Relaxed structures: Fm-3m TiN(100) on Pnma SrSnO3(010)

4 cells of TiN(100) on 1 of SrSnO3(010), with [01-1] along [001]; the film is strained by −4.5% and −4.5% in the plane and +1.7% along its normal. The learned potential PET-MAD placed the film on the substrate, for up to three pairs of terminations. DFT then relaxed up to 6 Å on each side of the interface, with the rest of the substrate held and the rest of the film rigid, and the same atoms of each slab alone.

The strained slab of Fm-3m TiN(100) alone (24 N and 24 Ti atoms), relaxed in r2SCAN+rVV10:
48
Lattice="5.7181 0 0 0 5.7189 0 0 0 24" pbc="T T F"
N 0.005 2.838 6.534
N 2.864 2.838 6.534
N 0.005 5.697 6.534
N 2.864 5.697 6.534
Ti 1.435 1.408 6.743
Ti 4.294 1.408 6.743
Ti 1.435 4.268 6.743
Ti 4.294 4.268 6.743
N 1.435 1.408 8.753
N 4.294 1.408 8.753
Ti 0.005 2.838 8.792
Ti 2.864 2.838 8.792
N 1.435 4.268 8.753
N 4.294 4.268 8.753
Ti 0.005 5.697 8.792
Ti 2.864 5.697 8.792
Ti 1.435 1.408 10.874
Ti 4.294 1.408 10.874
N 0.005 2.838 10.941
N 2.864 2.838 10.941
Ti 1.435 4.268 10.874
Ti 4.294 4.268 10.874
N 0.005 5.697 10.941
N 2.864 5.697 10.941
N 1.435 1.407 13.062
N 4.294 1.407 13.062
Ti 0.005 2.838 13.091
Ti 2.864 2.838 13.091
N 1.435 4.267 13.062
N 4.294 4.267 13.062
Ti 0.005 5.698 13.091
Ti 2.864 5.698 13.091
Ti 1.432 1.407 15.202
Ti 4.291 1.407 15.202
N 0.004 2.837 15.221
N 2.863 2.837 15.221
Ti 1.432 4.266 15.202
Ti 4.291 4.266 15.202
N 0.004 5.696 15.221
N 2.863 5.696 15.221
Ti 0.004 2.837 17.245
Ti 2.864 2.837 17.245
Ti 0.004 5.696 17.245
Ti 2.864 5.696 17.245
N 1.434 1.409 17.48
N 4.293 1.409 17.48
N 1.434 4.268 17.48
N 4.293 4.268 17.48

The interface (24 N, 30 O, 10 Sn, 10 Sr and 24 Ti atoms), relaxed in r2SCAN+rVV10:
98
Lattice="5.7181 0 0 0 5.7189 0 0 0 44.8" pbc="T T F"
O 1.213 1.623 6.578
O 1.645 4.479 6.592
Sn 2.814 2.834 6.83
Sn 0.049 5.696 6.833
O 4.166 1.301 7.032
O 4.414 4.16 7.032
O 0.363 0.06 8.829
Sr 5.685 2.729 8.755
O 2.499 2.912 8.827
Sr 2.895 5.586 8.755
O 4.093 1.233 10.549
O 4.484 4.094 10.546
Sn 5.715 0 10.84
Sn 2.863 2.859 10.841
O 1.242 1.615 11.116
O 1.617 4.475 11.116
Sr 2.83 0.148 12.854
O 3.24 2.789 12.854
Sr 0.029 3.007 12.854
O 5.338 5.648 12.854
O 1.242 1.615 14.593
O 1.617 4.475 14.593
Sn 0 0 14.875
Sn 2.859 2.859 14.875
O 4.101 1.244 15.157
O 4.476 4.103 15.157
O 0.38 0.071 16.895
Sr 5.689 2.712 16.895
O 2.479 2.93 16.895
Sr 2.888 5.571 16.895
O 4.101 1.244 18.633
O 4.476 4.103 18.633
Sn 0 0 18.915
Sn 2.859 2.859 18.915
O 1.242 1.615 19.197
O 1.617 4.475 19.197
Sr 2.833 0.142 20.868
Sr 0.026 3.002 20.868
O 3.216 2.803 20.954
O 5.361 5.662 20.954
O 1.272 1.612 22.823
O 1.587 4.472 22.823
Sn 5.693 0.022 22.97
Sn 2.884 2.881 22.97
O 4.144 1.311 23.257
O 4.434 4.171 23.256
Sr 0.057 2.779 24.769
Sr 2.802 5.638 24.769
O 0.207 0.092 25.128
O 2.652 2.952 25.128
Ti 0.026 0.075 27.053
Ti 2.833 2.935 27.053
N 4.292 1.516 27.392
N 4.285 4.376 27.392
N 1.426 1.517 27.474
N 1.432 4.376 27.474
Ti 2.868 0.091 27.728
Ti 5.708 2.95 27.728
N 5.715 0.087 29.622
N 2.861 2.947 29.622
N 2.86 0.088 29.673
Ti 1.428 1.518 29.684
Ti 4.289 1.517 29.699
N 5.716 2.948 29.673
Ti 1.43 4.377 29.684
Ti 4.287 4.377 29.699
Ti 2.859 0.088 31.748
Ti 5.717 2.947 31.748
Ti 0.002 0.088 31.819
N 1.429 1.518 31.84
N 4.288 1.518 31.837
Ti 2.857 2.947 31.819
N 1.429 4.377 31.84
N 4.288 4.377 31.837
N 0 0.087 33.963
N 2.859 0.087 33.963
Ti 1.429 1.518 33.992
Ti 4.288 1.518 33.992
N 0 2.946 33.963
N 2.859 2.946 33.963
Ti 1.429 4.378 33.992
Ti 4.288 4.378 33.992
Ti 2.856 0.087 36.103
Ti 5.715 0.087 36.103
N 1.428 1.516 36.123
N 4.287 1.516 36.123
Ti 2.856 2.946 36.103
Ti 5.715 2.946 36.103
N 1.428 4.376 36.123
N 4.287 4.376 36.123
Ti 1.428 1.516 38.146
Ti 4.287 1.516 38.146
Ti 1.428 4.376 38.146
Ti 4.287 4.376 38.146
N 2.858 0.088 38.381
N 5.717 0.088 38.381
N 2.858 2.948 38.381
N 5.717 2.948 38.381
